Relaxed point defects in Ba2PrTaO6 (R-3)

Each is one defect in a periodic cell, named by the atoms that it adds and removes. Nearby atoms may have rearranged, and its site needn't be the most stable one. Unless it was free, the lattice is the bulk crystal's, which may come from another functional.

Pr in place of one O atom (Ba12O35Pr7Ta6, charge +2, atomic moments summing to 0.7 μB), loosely relaxed in r2SCAN:
60
Lattice="0 3.5397 9.8697 0 10.6191 0 -9.1964 5.3096 0" pbc="T T T"
Pr 0 0.07 0.043
Pr -2.981 5.268 0.056
Ba -3.841 12.452 0.537
O -8.353 9.999 0.902
O -4.929 4.35 1.095
Ba -6.03 6.951 1.186
Ba -9.168 12.554 1.198
O -2.911 7.3 1.305
O -8.836 7.234 1.448
O -4.553 9.623 1.426
O -1.776 10.002 1.397
O -6.297 12.434 1.423
O -7.687 14.848 1.544
O -1.728 3.881 1.654
Ta -3.024 8.891 2.543
Ta -8.892 9.029 2.476
Pr -1.801 12.291 2.501
Ta -6.091 14.131 2.483
O -7.237 8.551 3.286
O -4.369 13.335 3.321
O -1.403 8.182 3.477
O -6.06 5.153 3.613
Ba -3.056 5.342 3.694
O -4.217 7.913 3.736
O -0.167 5.061 3.751
O -3.068 10.481 3.81
Ba -5.893 10.788 3.772
O -7.246 13.278 3.879
Ba -8.929 15.658 3.906
Pr -6.137 7.171 4.877
Pr -9.132 12.345 4.965
Pr -3.179 12.391 5.278
O -2.744 3.886 5.938
Ba -0.013 3.513 6.234
O -4.633 5.991 6.232
O -1.815 6.421 6.203
Ba -3.036 8.829 6.224
Ba -6.189 14.315 6.225
O -7.97 16.937 6.183
O -5.878 9.022 6.275
O -5.072 11.781 6.304
O -9.074 14.334 6.27
O -7.774 11.156 6.455
O -1.618 11.321 6.549
Ta -3.07 5.325 7.234
Ta -6.154 10.583 7.474
Ta 0 10.622 7.474
O -4.429 14.778 8.292
O -1.62 4.609 8.429
O -7.548 15.348 8.413
O -3.271 6.937 8.456
Ba -6.214 7.128 8.499
O -4.519 10.025 8.527
Ba -0.093 7.005 8.578
O -7.345 9.472 8.614
O -1.168 9.563 8.682
O -0.107 12.206 8.691
O -6.453 12.055 8.775
Ba -3.036 12.369 8.853
Pr -6.299 14.025 9.857

Pr in place of one O atom (Ba12O35Pr7Ta6, charge +4, atomic moments summing to 0.5 μB), loosely relaxed in r2SCAN:
60
Lattice="0 3.5397 9.8697 0 10.6191 0 -9.1964 5.3096 0" pbc="T T T"
Pr -3.005 5.32 0.008
Pr -9.194 5.379 0.037
Ba -3.766 12.537 0.493
O -8.271 10.006 0.949
O -4.856 4.364 1.136
Ba -9.105 12.555 1.149
Ba -6.019 6.948 1.206
O -2.854 7.341 1.282
O -4.532 9.622 1.428
O -6.227 12.443 1.371
O -1.833 10.17 1.451
O -7.626 14.851 1.519
O -1.705 3.723 1.715
O -9.034 7.106 1.729
Ta -8.952 9.035 2.364
Ta -3.019 8.859 2.541
Ta -6.058 14.115 2.459
Pr -1.965 12.146 2.682
O -7.338 8.487 3.268
O -4.277 13.253 3.294
O -1.359 8.229 3.424
O -6.011 5.111 3.632
O -0.199 5.039 3.666
Ba -3.092 5.325 3.676
O -4.219 7.915 3.708
Ba -5.915 10.738 3.73
O -7.21 13.246 3.839
O -3.104 10.459 3.894
Ba -8.827 15.606 3.872
Pr -6.129 7.188 4.877
Pr -9.122 12.326 4.91
Pr -3.316 12.382 5.393
O -2.716 3.868 5.931
O -4.597 6.009 6.202
O -1.787 6.41 6.163
Ba -3.022 8.817 6.209
Ba -6.224 14.373 6.205
O -7.961 16.932 6.168
Ba -0.009 3.51 6.26
O -5.888 9.043 6.284
O -9.093 14.323 6.267
O -7.789 11.154 6.448
O -5.135 11.877 6.428
O -1.617 11.36 6.527
Ta -3.047 5.34 7.198
Ta -0.011 10.629 7.448
Ta -6.2 10.589 7.501
O -4.416 14.813 8.274
O -3.241 6.969 8.419
O -7.582 15.345 8.424
O -1.606 4.658 8.451
Ba -6.223 7.128 8.488
Ba -0.085 7.07 8.472
O -7.368 9.466 8.641
O -4.531 10.039 8.551
O -1.169 9.59 8.679
O -0.124 12.233 8.688
O -6.536 12.018 8.846
Ba -3.008 12.396 8.857
Pr -6.201 14.036 9.79

Pr in place of one O atom (Ba12O35Pr7Ta6, charge -2, atomic moments summing to 0.7 μB), loosely relaxed in r2SCAN:
60
Lattice="0 3.5397 9.8697 0 10.6191 0 -9.1964 5.3096 0" pbc="T T T"
Pr -6.232 10.571 0.018
Pr -0.001 0.093 0.052
Pr -2.973 5.278 0.055
Ba -3.682 12.616 0.783
O -8.225 10.089 1
O -4.871 4.389 1.194
Ba -6.014 6.971 1.205
O -1.837 9.625 1.153
Ba -0.011 7.245 1.276
O -8.602 7.407 1.295
O -4.643 9.376 1.315
O -7.657 14.76 1.327
O -1.666 3.751 1.41
O -2.896 7.074 1.493
O -6.157 12.425 1.507
Pr -1.455 11.902 2.411
Ta -3.076 8.838 2.482
Ta -9.015 9.018 2.492
Ta -6.173 14.175 2.516
O -0.329 5.393 3.421
O -6.283 5.305 3.491
O -7.492 8.647 3.625
O -3.335 10.504 3.553
Ba -3.072 5.246 3.705
O -4.3 7.876 3.728
O -1.523 8.364 3.671
O -4.71 13.592 3.713
Ba -5.992 10.81 3.788
O -7.457 13.304 3.792
Ba -8.91 15.621 4.15
Pr -6.145 7.15 4.908
Pr -0.002 7.017 5.003
Pr -2.943 12.402 4.961
O -1.914 6.388 6.137
Ba -3.073 8.846 6.138
Ba -0.006 3.498 6.243
O -4.651 5.821 6.169
O -4.885 11.613 6.188
Ba -6.045 14.124 6.219
O -2.79 14.316 6.238
O -7.663 11.06 6.255
O -7.925 16.965 6.262
O -5.793 8.926 6.4
O -1.538 11.094 6.366
O -8.899 14.213 6.462
Ta -3.093 5.317 7.315
Ta -6.077 10.612 7.428
Ta -9.172 15.933 7.512
O -1.539 4.763 8.421
O -3.391 6.996 8.417
O -6.401 12.291 8.457
O -0.248 12.294 8.537
O -4.394 14.884 8.467
Ba -6.209 7.163 8.589
O -7.302 9.637 8.642
O -4.51 10.127 8.599
O -7.55 15.5 8.552
Ba 0 7.034 8.711
Ba -3.039 12.428 8.68
O -1.149 9.6 8.752

Pr in place of one Ba atom (Ba11O36Pr7Ta6, charge +1), loosely relaxed in r2SCAN:
60
Lattice="0 3.5397 9.8697 0 10.6191 0 -9.1964 5.3096 0" pbc="T T T"
Pr -6.131 10.628 0.027
Pr -0.006 10.617 0.027
Pr -3.058 5.301 0.061
Ba -6.163 7.09 1.19
O -8.889 7.306 1.195
O -1.878 9.878 1.2
Ba -3.051 12.351 1.168
O -7.624 14.646 1.181
O -4.608 9.342 1.322
O -8.019 9.955 1.305
Ba -9.179 12.415 1.254
O -5.773 12.576 1.331
O -2.675 7.198 1.448
O -1.623 4.026 1.454
O -4.891 4.692 1.454
Ta -9.173 8.809 2.477
Ta -3.043 8.887 2.477
Ta -6.18 14.163 2.474
O -7.546 8.322 3.51
O -3.398 10.542 3.524
O -7.453 13.012 3.499
O -1.364 8.608 3.637
O -6.787 15.742 3.634
O -1.036 2.201 3.656
O -0.339 5.059 3.689
Ba -3.067 5.304 3.721
O -4.192 7.802 3.703
Ba -6.126 10.623 3.732
O -4.686 13.695 3.723
Pr -9.195 15.93 4.104
Pr -6.115 7.066 4.898
Pr -0.025 7.06 4.933
Pr -3.056 12.424 4.905
O -1.5 11.066 6.084
O -8.845 14.413 6.079
O -8.048 16.997 6.092
Ba -9.166 8.882 6.17
Ba -3.116 8.861 6.186
Ba -6.118 14.123 6.175
O -2.738 14.328 6.246
O -4.633 5.836 6.259
O -1.855 6.422 6.254
O -5.9 8.993 6.252
O -7.635 11.262 6.258
O -4.803 11.622 6.275
Ta -3.065 5.314 7.401
Ta -6.122 10.616 7.41
Ta -0.005 10.621 7.421
O -0.324 12.265 8.423
O -1.509 4.769 8.526
O -1.253 9.542 8.487
O -7.408 9.583 8.524
O -7.632 15.398 8.472
O -3.37 6.913 8.588
O -4.606 10.025 8.584
O -6.39 12.233 8.565
O -4.312 14.851 8.55
Ba -6.097 7.117 8.66
Ba -9.182 12.343 8.667
Ba -3.103 12.403 8.666

Pr in place of one Ta atom (Ba12O36Pr7Ta5, charge -2), loosely relaxed in r2SCAN:
60
Lattice="0 3.5397 9.8697 0 10.6191 0 -9.1964 5.3096 0" pbc="T T T"
Pr -3.051 5.31 0.05
Pr -6.138 10.628 0.046
Pr 0 10.611 0.036
Ba -6.147 7.068 1.218
Ba -0.007 7.107 1.179
O -4.575 9.29 1.246
O -8.061 9.975 1.244
Ba -3.032 12.375 1.23
O -4.931 4.613 1.326
O -8.915 7.301 1.269
O -2.701 7.266 1.31
O -7.637 14.671 1.262
O -5.673 12.502 1.413
O -1.666 4.045 1.489
O -1.775 9.995 1.462
Ta -9.193 8.851 2.473
Ta -3.067 8.87 2.473
Ta -6.131 14.134 2.474
O -7.519 8.35 3.433
O -3.525 10.506 3.512
O -7.43 12.998 3.458
O -6.483 5.122 3.622
O -0.275 5.114 3.646
O -4.274 7.763 3.599
O -1.146 2.437 3.688
Ba -3.047 5.315 3.735
O -1.559 8.313 3.67
Ba -6.162 10.63 3.73
O -4.619 13.698 3.685
Ba -9.195 15.905 3.779
Pr -6.146 7.082 4.902
Pr -9.193 12.396 4.93
Pr -3.056 12.37 4.906
O -8.532 14.201 6.016
O -8.027 17.372 6.013
O -1.859 10.912 6.055
Ba -0.053 3.634 6.169
Ba -3.144 8.754 6.16
O -5.807 9.031 6.225
O -7.672 11.128 6.232
O -4.918 11.711 6.24
Ba -6.015 14.167 6.177
O -4.591 5.899 6.276
O -1.806 6.335 6.272
O -2.801 14.315 6.266
Ta -3.067 5.303 7.445
Ta -6.13 10.621 7.378
Pr -9.193 15.931 7.409
O -7.395 9.592 8.544
O -4.608 10.024 8.542
O -6.392 12.231 8.546
O -1.52 4.81 8.585
O -3.402 6.889 8.595
O -4.266 14.821 8.579
Ba -6.064 7.175 8.671
O -1.219 9.155 8.715
Ba -9.135 12.293 8.669
Ba -3.17 12.369 8.655
O -0.646 12.41 8.711
O -7.297 15.599 8.69

Pr in place of one Ta atom (Ba12O36Pr7Ta5, charge -1, atomic moments summing to 0.9 μB), loosely relaxed in r2SCAN:
60
Lattice="0 3.5397 9.8697 0 10.6191 0 -9.1964 5.3096 0" pbc="T T T"
Pr -9.194 5.322 0.041
Pr -3.068 5.299 0.053
Pr -6.122 10.622 0.061
Ba -6.137 7.071 1.211
Ba 0 7.105 1.209
O -4.568 9.297 1.24
O -8.055 9.964 1.249
Ba -3.045 12.378 1.219
O -4.926 4.616 1.335
O -8.921 7.286 1.279
O -2.704 7.263 1.306
O -7.639 14.681 1.263
O -1.774 9.983 1.442
O -5.693 12.516 1.401
O -1.65 4.054 1.477
Ta -9.194 8.851 2.474
Ta -3.059 8.867 2.47
Ta -6.139 14.136 2.475
O -7.535 8.341 3.449
O -3.502 10.495 3.523
O -7.429 13.011 3.48
O -6.483 5.127 3.622
O -0.271 5.12 3.647
O -4.28 7.762 3.591
O -1.15 2.441 3.683
Ba -3.056 5.314 3.741
O -1.559 8.307 3.666
Ba -6.148 10.631 3.734
O -4.625 13.696 3.69
Ba -0.004 10.592 3.752
Pr -6.128 7.088 4.897
Pr 0 7.067 4.916
Pr -3.073 12.382 4.891
O -8.588 14.206 6.03
O -8.014 17.351 6.032
O -1.844 10.946 6.073
Ba -0.055 3.655 6.167
Ba -3.153 8.744 6.161
O -5.82 9.04 6.22
O -7.669 11.149 6.237
O -4.911 11.709 6.248
Ba -6.006 14.164 6.179
O -4.59 5.899 6.271
O -1.798 6.336 6.27
O -2.805 14.31 6.261
Ta -3.066 5.301 7.435
Ta -6.13 10.624 7.386
Pr -9.194 15.928 7.401
O -7.4 9.591 8.543
O -4.606 10.024 8.543
O -6.39 12.237 8.549
O -1.523 4.785 8.578
O -3.385 6.884 8.594
O -4.277 14.826 8.567
Ba -6.046 7.18 8.671
O -1.227 9.183 8.708
Ba -9.141 12.273 8.668
Ba -3.183 12.379 8.653
O -0.59 12.385 8.715
O -7.319 15.568 8.675

Ta in place of one O atom (Ba12O35Pr6Ta7, charge +1, atomic moments summing to 1.4 μB), loosely relaxed in r2SCAN:
60
Lattice="0 3.5397 9.8697 0 10.6191 0 -9.1964 5.3096 0" pbc="T T T"
Pr -0.02 0.066 0.032
Pr -2.97 5.249 0.09
Ba -3.712 12.481 0.712
O -4.38 9.51 1.094
O -8.092 9.77 1.062
Ba -6.086 6.985 1.16
Ba -9.087 12.5 1.214
O -7.548 14.783 1.202
O -4.774 4.356 1.314
O -1.683 3.524 1.449
O -2.76 7.284 1.433
O -8.73 7.156 1.529
O -6.171 12.407 1.527
O -1.477 9.967 1.684
Ta -1.519 12.096 2.353
Ta -3.026 8.934 2.503
Ta -6.176 14.166 2.507
Ta -9.072 8.939 2.557
O -3.217 10.881 3.227
O -0.472 5.306 3.387
O -6.299 5.313 3.459
O -4.488 8.325 3.647
Ba -3.16 5.201 3.681
O -7.591 13.376 3.667
Ba -5.97 10.768 3.776
O -4.815 13.555 3.811
O -1.726 8.348 3.882
O -7.713 8.607 3.864
Ba -8.952 15.676 4.056
Pr -6.13 7.156 4.911
Pr -0.037 7.001 4.952
Pr -2.962 12.421 4.977
O -4.475 5.92 6.005
O -2.654 3.811 6.06
O -7.565 11.115 6.152
O -4.756 11.48 6.225
Ba -6.111 14.141 6.187
Ba -9.135 8.8 6.295
Ba -3.062 8.814 6.258
O -1.492 11.134 6.309
O -7.872 16.914 6.298
O -1.702 6.415 6.395
O -8.877 14.231 6.419
O -5.835 8.864 6.474
Ta -3.073 5.311 7.284
Ta -6.085 10.588 7.402
Ta -9.178 15.898 7.495
O -4.474 14.873 8.275
O -3.411 6.969 8.442
O -6.372 12.264 8.433
O -1.673 4.629 8.524
Ba -0.019 6.976 8.635
Ba -6.215 7.163 8.616
O -7.442 9.693 8.565
O -0.301 12.246 8.583
Ba -3.081 12.358 8.646
O -1.201 9.539 8.68
O -4.595 10.032 8.704
O -7.636 15.471 8.654
Pr -6.216 14.067 9.845

Ta in place of one O atom (Ba12O35Pr6Ta7, charge +3, atomic moments summing to 1.5 μB), loosely relaxed in r2SCAN:
60
Lattice="0 3.5397 9.8697 0 10.6191 0 -9.1964 5.3096 0" pbc="T T T"
Pr -3.024 5.276 0.043
Ba -3.804 12.478 0.643
O -8.148 9.658 1.044
Ba -6.115 6.93 1.139
O -4.378 9.592 1.152
Ba -9.083 12.511 1.179
O -7.55 14.79 1.227
O -4.785 4.351 1.277
O -2.787 7.317 1.42
O -6.21 12.394 1.531
O -1.782 3.374 1.66
O -8.82 7.013 1.69
O -1.475 10.004 1.65
Ta -1.55 12.078 2.348
Ta -3.011 8.93 2.484
Ta -6.159 14.166 2.498
Ta -9.064 8.96 2.571
O -3.103 10.992 3.23
O -0.499 5.284 3.345
O -6.249 5.312 3.465
Ba -3.213 5.265 3.694
O -4.433 8.374 3.686
O -7.524 13.381 3.714
O -4.726 13.556 3.747
O -1.681 8.37 3.832
O -7.702 8.641 3.843
Ba -5.924 10.796 3.781
Ba -8.917 15.666 4.034
Pr -0.028 7.007 4.924
Pr -6.117 7.167 4.915
Pr -3.018 12.436 5.08
O -2.61 3.846 6.027
O -4.486 5.938 6.035
Ba -3.048 8.809 6.237
O -7.582 11.122 6.176
O -4.766 11.503 6.245
Ba -6.138 14.181 6.186
Ba -9.113 8.793 6.308
O -1.496 11.153 6.32
O -7.868 16.897 6.284
O -1.704 6.416 6.357
O -8.91 14.223 6.399
O -5.856 8.876 6.474
Ta -3.059 5.319 7.276
Ta -6.101 10.591 7.4
Ta -9.18 15.879 7.48
O -4.462 14.86 8.267
O -3.372 6.969 8.446
Ba -0.019 6.987 8.515
O -6.366 12.247 8.46
O -1.669 4.65 8.551
Ba -6.206 7.14 8.582
O -7.428 9.702 8.605
O -0.283 12.228 8.592
O -7.631 15.436 8.631
O -1.185 9.536 8.699
O -4.58 10.035 8.696
Ba -3.099 12.367 8.686
Pr -9.189 8.855 9.839
Pr -6.238 14.05 9.836

Ta in place of one O atom (Ba12O35Pr6Ta7, charge +5), loosely relaxed in r2SCAN:
60
Lattice="0 3.5397 9.8697 0 10.6191 0 -9.1964 5.3096 0" pbc="T T T"
Ba -3.71 12.622 0.643
O -8.136 9.532 1.079
O -4.293 9.596 1.089
Ba -9.065 12.563 1.149
O -7.429 14.905 1.135
Ba -6.148 6.936 1.159
O -4.64 4.377 1.335
O -6.146 12.445 1.441
O -2.81 7.209 1.458
O -1.408 9.857 1.593
O -9.004 6.953 1.798
Ta -1.564 11.607 2.413
Ta -3.094 8.794 2.456
Ta -6.126 14.186 2.464
Ta -9.071 8.925 2.578
O -1.774 2.898 2.909
O -0.486 5.306 3.164
O -3.169 10.91 3.23
O -6.201 5.318 3.458
O -4.543 8.288 3.569
O -7.554 13.357 3.576
Ba -3.241 5.274 3.7
O -1.747 8.379 3.824
Ba -5.961 10.844 3.752
O -4.781 13.516 3.76
O -7.831 8.56 3.883
Ba -8.727 15.6 4.196
Pr -0.05 7.005 4.832
Pr -6.101 7.17 4.963
Pr -3.042 12.478 5.058
O -4.463 5.973 6.039
O -2.651 3.797 6.13
O -7.577 11.144 6.057
Ba -3.02 8.854 6.169
O -4.743 11.55 6.207
Ba -6.109 14.19 6.192
O -1.675 6.359 6.296
Ba -9.136 8.836 6.335
O -1.453 11.207 6.282
O -7.822 16.904 6.344
O -5.825 8.933 6.445
O -8.937 14.212 6.4
Ta -3.048 5.365 7.286
Ta -6.127 10.664 7.335
Ta -9.189 15.895 7.491
O -6.41 12.363 8.317
O -4.494 14.972 8.313
O -3.31 7.041 8.413
Ba -9.186 12.373 8.399
O -7.475 9.802 8.526
O -1.669 4.699 8.58
Ba -6.194 7.095 8.551
O -0.273 12.265 8.571
Ba -3.076 12.511 8.608
O -1.19 9.574 8.694
O -4.666 10.187 8.689
O -7.667 15.417 8.663
Pr -9.136 8.871 9.75
Pr -3.145 8.994 9.747
Pr -6.198 14.063 9.83

Ta in place of one O atom (Ba12O35Pr6Ta7, charge -1), loosely relaxed in r2SCAN:
60
Lattice="0 3.5397 9.8697 0 10.6191 0 -9.1964 5.3096 0" pbc="T T T"
Pr -6.228 10.59 0.015
Pr -2.945 5.173 0.092
Pr -0.085 10.701 0.158
O -8.293 10.074 0.835
Ba -3.452 12.29 0.957
Ba -6.01 7.007 1.204
Ba -0.025 7.245 1.239
O -1.915 9.742 1.236
O -4.881 4.463 1.264
O -2.845 7.126 1.347
O -8.797 7.383 1.295
O -4.63 9.433 1.337
O -7.665 14.763 1.262
O -1.766 3.705 1.54
O -6.064 12.472 1.46
Ta -3.118 8.787 2.507
Ta -8.822 9.133 2.499
Ta -6.173 14.209 2.494
Ta -1.159 1.989 2.823
O -7.125 8.745 3.311
O -0.158 5.44 3.407
O -6.429 5.277 3.5
O -4.313 7.599 3.55
O -1.558 8.244 3.636
Ba -3.013 5.224 3.708
O -7.51 13.334 3.7
O -4.745 13.604 3.707
O -3.467 10.243 3.791
Ba -6 10.938 3.863
Ba -9.111 15.712 4.03
Pr -2.939 12.345 4.802
Pr -6.192 7.169 4.857
Pr -0.009 7.078 5.013
O -4.62 5.875 6.155
Ba -3.099 8.841 6.196
O -7.593 11.154 6.215
Ba -6.062 14.165 6.193
O -2.775 14.304 6.208
Ba -0.046 3.487 6.343
O -1.821 6.345 6.27
O -5.824 8.965 6.324
O -1.527 11.089 6.322
O -4.758 11.641 6.315
O -7.948 16.993 6.252
O -8.852 14.274 6.379
Ta -3.131 5.277 7.333
Ta -6.086 10.602 7.437
Ta -9.176 15.94 7.482
O -4.422 14.814 8.426
O -1.616 4.705 8.548
O -3.424 6.877 8.517
O -6.395 12.229 8.538
O -0.278 12.3 8.545
O -7.562 15.51 8.538
Ba -6.183 7.174 8.64
O -7.44 9.637 8.558
O -4.596 9.977 8.622
Ba -9.19 12.291 8.625
Ba -3.072 12.323 8.644
O -1.192 9.56 8.651

Ta in place of one O atom (Ba12O35Pr6Ta7, charge -3), loosely relaxed in r2SCAN:
60
Lattice="0 3.5397 9.8697 0 10.6191 0 -9.1964 5.3096 0" pbc="T T T"
Pr -3.073 5.442 0.043
Pr -0.111 10.625 0.105
O -2.62 7.538 0.996
O -7.881 9.784 1.047
Ba -3.341 12.644 0.956
Ba -6.256 7.214 1.197
Ba -9.171 12.333 1.244
O -7.625 14.737 1.216
O -4.834 4.53 1.342
O -1.414 4.563 1.305
O -8.958 7.283 1.266
O -4.55 9.536 1.298
O -5.934 12.513 1.375
O -1.782 10.167 1.703
Ta -3.104 8.794 2.486
Ta -9.158 9.05 2.542
Ta -6.176 14.175 2.469
Ta -1.18 12.211 2.878
O -4.41 7.483 3.217
O -7.324 8.647 3.457
O -7.514 13.119 3.536
O -6.463 5.127 3.633
O -1.651 7.987 3.602
Ba -3.05 5.187 3.736
Ba -6.045 10.798 3.698
O -4.749 13.549 3.685
O -0.328 5.137 3.835
O -3.58 10.011 3.953
Ba -9.09 15.394 4.174
Pr -6.223 7.145 4.804
Pr -2.941 12.212 4.767
Pr -9.172 12.344 5.046
Ba -0.044 3.42 6.143
O -4.508 5.967 6.077
O -7.597 11.055 6.132
Ba -5.956 14.146 6.1
O -2.76 14.361 6.196
Ba -3.125 8.815 6.278
O -1.485 11.053 6.319
O -4.825 11.652 6.253
O -1.742 6.437 6.392
O -5.815 8.906 6.374
O -7.837 16.919 6.354
O -8.69 14.188 6.549
Ta -3.085 5.339 7.328
Ta -6.142 10.623 7.382
Ta -9.172 15.903 7.499
O -4.455 14.922 8.335
O -6.429 12.308 8.407
O -3.421 7.003 8.494
O -1.271 9.512 8.535
O -0.37 12.284 8.535
Ba -3.104 12.418 8.476
O -1.683 4.729 8.624
Ba -6.204 7.173 8.62
O -7.415 9.672 8.605
O -4.611 10.14 8.575
Ba -0.032 7.081 8.765
O -7.705 15.574 8.799
Pr -6.134 14.182 9.827

Ta in place of one O atom (Ba12O35Pr6Ta7, charge +2, atomic moments summing to 0.7 μB), loosely relaxed in r2SCAN:
60
Lattice="0 3.5397 9.8697 0 10.6191 0 -9.1964 5.3096 0" pbc="T T T"
Pr -0.011 0.032 0.009
Pr -2.993 5.256 0.073
Ba -3.758 12.463 0.658
O -8.136 9.67 1.027
Ba -6.105 6.954 1.149
O -4.372 9.564 1.12
Ba -9.085 12.497 1.201
O -7.542 14.775 1.204
O -4.782 4.35 1.29
O -2.773 7.317 1.427
O -6.183 12.391 1.537
O -1.781 3.444 1.571
O -8.751 7.05 1.645
O -1.459 9.993 1.684
Ta -1.518 12.127 2.331
Ta -3.012 8.947 2.492
Ta -6.164 14.164 2.5
Ta -9.076 8.927 2.575
O -3.143 10.984 3.194
O -0.488 5.301 3.364
O -6.271 5.315 3.455
Ba -3.182 5.242 3.687
O -4.461 8.385 3.673
O -7.554 13.38 3.69
Ba -5.954 10.782 3.784
O -4.759 13.564 3.779
O -1.711 8.371 3.867
O -7.729 8.627 3.888
Ba -8.929 15.671 4.046
Pr -0.033 7 4.927
Pr -6.126 7.169 4.904
Pr -2.991 12.418 5.039
O -2.639 3.833 6.037
O -4.474 5.942 6.012
O -7.574 11.12 6.166
O -4.757 11.469 6.225
Ba -6.124 14.16 6.184
Ba -9.128 8.795 6.305
Ba -3.06 8.81 6.254
O -1.486 11.141 6.308
O -7.86 16.9 6.298
O -1.698 6.411 6.377
O -8.887 14.226 6.412
O -5.853 8.859 6.486
Ta -3.068 5.316 7.275
Ta -6.093 10.583 7.402
Ta -9.175 15.886 7.491
O -4.479 14.88 8.268
O -3.386 6.975 8.439
O -6.348 12.264 8.427
O -1.676 4.635 8.533
Ba -0.01 6.978 8.551
Ba -6.21 7.145 8.601
O -7.444 9.714 8.59
O -0.294 12.235 8.587
O -1.196 9.535 8.685
O -4.592 10.026 8.707
Ba -3.098 12.359 8.666
O -7.637 15.452 8.654
Pr -6.246 14.044 9.852

Ta in place of one O atom (Ba12O35Pr6Ta7, charge +4, atomic moments summing to 0.7 μB), loosely relaxed in r2SCAN:
60
Lattice="0 3.5397 9.8697 0 10.6191 0 -9.1964 5.3096 0" pbc="T T T"
Ba -3.775 12.567 0.633
O -8.12 9.6 1.065
O -4.332 9.605 1.141
Ba -6.141 6.923 1.162
Ba -9.058 12.537 1.17
O -7.502 14.831 1.188
O -4.746 4.383 1.299
O -2.79 7.275 1.444
O -6.198 12.407 1.512
O -1.431 9.936 1.648
O -8.926 6.933 1.836
O -1.768 3.239 1.906
Ta -1.587 11.878 2.349
Ta -3.027 8.873 2.475
Ta -9.075 8.97 2.547
Ta -6.15 14.173 2.495
O -3.114 10.999 3.225
O -0.479 5.29 3.292
O -6.237 5.307 3.476
Ba -3.228 5.268 3.687
O -4.46 8.347 3.652
O -7.529 13.379 3.681
O -4.717 13.539 3.736
O -7.747 8.601 3.834
Ba -5.943 10.807 3.767
O -1.705 8.383 3.852
Ba -8.872 15.655 4.088
Pr -0.034 7.018 4.892
Pr -6.12 7.173 4.923
Pr -3.035 12.444 5.116
O -2.608 3.835 6.047
O -4.472 5.952 6.03
O -7.582 11.133 6.142
Ba -3.056 8.816 6.214
O -4.758 11.503 6.239
Ba -6.131 14.19 6.181
O -1.685 6.399 6.343
Ba -9.112 8.801 6.286
O -1.499 11.152 6.336
O -7.859 16.897 6.308
O -8.914 14.216 6.407
O -5.874 8.891 6.479
Ta -3.05 5.335 7.272
Ta -6.119 10.62 7.386
Ta -9.183 15.875 7.489
O -4.473 14.894 8.269
O -3.354 7.004 8.417
O -6.384 12.293 8.41
Ba -0.007 7.017 8.457
O -1.671 4.668 8.565
Ba -6.206 7.13 8.557
O -7.449 9.754 8.604
O -0.289 12.233 8.594
O -7.637 15.435 8.649
O -1.163 9.534 8.718
O -4.61 10.084 8.7
Ba -3.091 12.425 8.669
Pr -9.174 8.836 9.79
Pr -3.067 8.887 9.845
Pr -6.199 14.062 9.826

Ta in place of one O atom (Ba12O35Pr6Ta7, charge +6, atomic moments summing to 0.8 μB), loosely relaxed in r2SCAN:
60
Lattice="0 3.5397 9.8697 0 10.6191 0 -9.1964 5.3096 0" pbc="T T T"
Pr -6.217 10.545 0.001
Ba -3.501 12.648 0.823
Ba -6.285 6.9 1.102
O -8.276 9.386 1.068
O -1.995 10.034 1.057
Ba -9.039 12.553 1.134
O -7.5 14.873 1.167
O -4.643 4.357 1.256
O -4.686 9.189 1.329
O -6.052 12.458 1.404
O -2.62 7.11 1.586
O -9.19 6.717 1.782
Ta -3.181 8.708 2.387
Ta -6.087 14.207 2.423
Ta -9.132 8.733 2.608
Ta -1.571 11.12 2.607
O -1.701 2.536 3.113
O -1.393 9.151 3.333
O -3.355 10.86 3.276
O -0.432 5.089 3.36
O -6.038 5.372 3.383
O -7.51 13.385 3.584
O -4.762 13.554 3.733
Ba -3.236 5.242 3.771
O -7.783 8.264 3.767
Ba -6.028 10.913 3.793
O -4.02 7.987 3.883
Ba -8.449 15.798 4.233
Pr -0.038 7.111 4.827
Pr -5.966 7.216 5.017
Pr -3.086 12.549 5.046
O -1.847 6.454 6.128
O -7.666 11.244 6.062
O -1.351 11.318 6.132
O -4.591 5.876 6.212
Ba -2.958 9.016 6.201
O -4.806 11.673 6.224
Ba -9.136 8.875 6.26
O -5.769 9.105 6.253
Ba -6.078 14.185 6.288
O -8.947 14.286 6.315
O -2.7 14.413 6.256
O -7.737 16.982 6.447
Ta -3.036 5.432 7.337
Ta -6.154 10.71 7.333
Ta -9.192 15.971 7.466
Ba -0.013 7.165 8.35
O -7.452 9.704 8.434
O -6.451 12.372 8.351
O -1.54 4.868 8.516
O -3.261 7.075 8.473
O -1.297 9.637 8.544
O -4.417 14.994 8.526
Ba -6.134 7.045 8.592
O -4.689 10.219 8.643
O -0.35 12.246 8.592
Ba -3.107 12.573 8.563
O -7.742 15.36 8.681
Pr -9.158 8.879 9.684
Pr -3.171 9.048 9.738
